Relaxed structures: CrHfF6

In CrHfF6, the spins of the Cr atoms were started parallel, alternating in sign from one plane of Cr to the next, or absent. Indices refer to the conventional cell of the ordered crystal (I4/mmm). On the cubic axes of the simpler crystal in which Cr and Hf aren't told apart, (001) is of the type {100}, (110) is of the type {100} and (101) is of the type {111}. The atoms, the lattice and the sizes of the moments relaxed in each state.

CrHfF6 (I4/mmm), spins ferromagnetic, relaxed in r2SCAN (VASP):
{"group": "I4/mmm", "cell": {"a": 5.66, "c": 8.517}, "sites": [["Cr", "2a", 0, 0, 0], ["F", "4e", 0, 0, 0.269], ["F", "8h", 0.25, 0.25, 0.5], ["Hf", "2b", 0, 0, 0.5]]}

CrHfF6 (I4/mmm), spins ferromagnetic, relaxed in PBEsol (VASP):
{"group": "I4/mmm", "cell": {"a": 5.63, "c": 8.557}, "sites": [["Cr", "2a", 0, 0, 0], ["F", "4e", 0, 0, 0.2703], ["F", "8h", 0.2485, 0.2485, 0], ["Hf", "2b", 0, 0, 0.5]]}

CrHfF6 (I4/mmm), spins ferromagnetic, relaxed in LDA+U (GPAW):
{"group": "I4/mmm", "cell": {"a": 5.63, "c": 8.333}, "sites": [["Cr", "2a", 0, 0, 0], ["F", "4e", 0, 0, 0.2642], ["F", "8h", 0.2497, 0.2497, 0.5], ["Hf", "2b", 0, 0, 0.5]]}

CrHfF6 (I4/mmm), spins alternating (001) planes, relaxed in r2SCAN (VASP):
{"group": "I4/mmm", "cell": {"a": 5.66, "c": 8.515}, "sites": [["Cr", "2a", 0, 0, 0], ["F", "4e", 0, 0, 0.2689], ["F", "8h", 0.25, 0.25, 0.5], ["Hf", "2b", 0, 0, 0.5]]}

CrHfF6 (I4/mmm), spins alternating (001) planes, relaxed in PBEsol (VASP):
{"group": "I4/mmm", "cell": {"a": 5.63, "c": 8.553}, "sites": [["Cr", "2a", 0, 0, 0], ["F", "4e", 0, 0, 0.2702], ["F", "8h", 0.2485, 0.2485, 0], ["Hf", "2b", 0, 0, 0.5]]}

CrHfF6 (started in I4/mmm), spins alternating (110) planes, relaxed in r2SCAN (VASP):
{"group": "Fmmm", "cell": {"a": 8.004, "b": 8.005, "c": 8.516}, "sites": [["Cr", "4a", 0, 0, 0], ["F", "8g", 0.25, 0, 0], ["F", "8h", 0, 0.2499, 0.5], ["F", "8i", 0, 0, 0.2689], ["Hf", "4b", 0, 0, 0.5]]}

CrHfF6 (started in I4/mmm), spins alternating (110) planes, relaxed in PBEsol (VASP):
{"group": "Fmmm", "cell": {"a": 7.96, "b": 7.963, "c": 8.554}, "sites": [["Cr", "4a", 0, 0, 0], ["F", "8g", 0.2484, 0, 0], ["F", "8h", 0, 0.2486, 0], ["F", "8i", 0, 0, 0.2702], ["Hf", "4b", 0, 0, 0.5]]}

CrHfF6 (started in I4/mmm), spins alternating (101) planes, relaxed in r2SCAN (VASP):
{"group": "C2/m", "cell": {"a": 10.226, "b": 5.66, "c": 5.66, "beta": 123.6}, "sites": [["Cr", "2a", 0, 0, 0], ["F", "4i", 0.231, 0.5, 0.7314], ["F", "8j", 0.0002, 0.25, 0.2503], ["Hf", "2d", 0, 0.5, 0.5]]}

CrHfF6 (started in I4/mmm), spins alternating (101) planes, relaxed in PBEsol (VASP):
{"group": "C2/m", "cell": {"a": 10.245, "b": 5.629, "c": 5.629, "beta": 123.32}, "sites": [["Cr", "2a", 0, 0, 0], ["F", "4i", 0.2296, 0.5, 0.7292], ["F", "8j", 0.0001, 0.2484, 0.7516], ["Hf", "2d", 0, 0.5, 0.5]]}

CrHfF6 (started in I4/mmm), no spin, relaxed in r2SCAN (VASP):
{"group": "Fm-3m", "cell": {"a": 7.956}, "sites": [["Cr", "4a", 0, 0, 0], ["F", "24e", 0, 0, 0.2495], ["Hf", "4b", 0, 0, 0.5]]}

CrHfF6 (started in I4/mmm), no spin, relaxed in PBEsol (VASP):
{"group": "Fm-3m", "cell": {"a": 7.91}, "sites": [["Cr", "4a", 0, 0, 0], ["F", "24e", 0, 0, 0.2476], ["Hf", "4b", 0, 0, 0.5]]}

CrHfF6 (started in I4/mmm), no spin, relaxed in LDA+U (GPAW):
{"group": "Fm-3m", "cell": {"a": 7.878}, "sites": [["Cr", "4a", 0, 0, 0], ["F", "24e", 0, 0, 0.2483], ["Hf", "4b", 0, 0, 0.5]]}
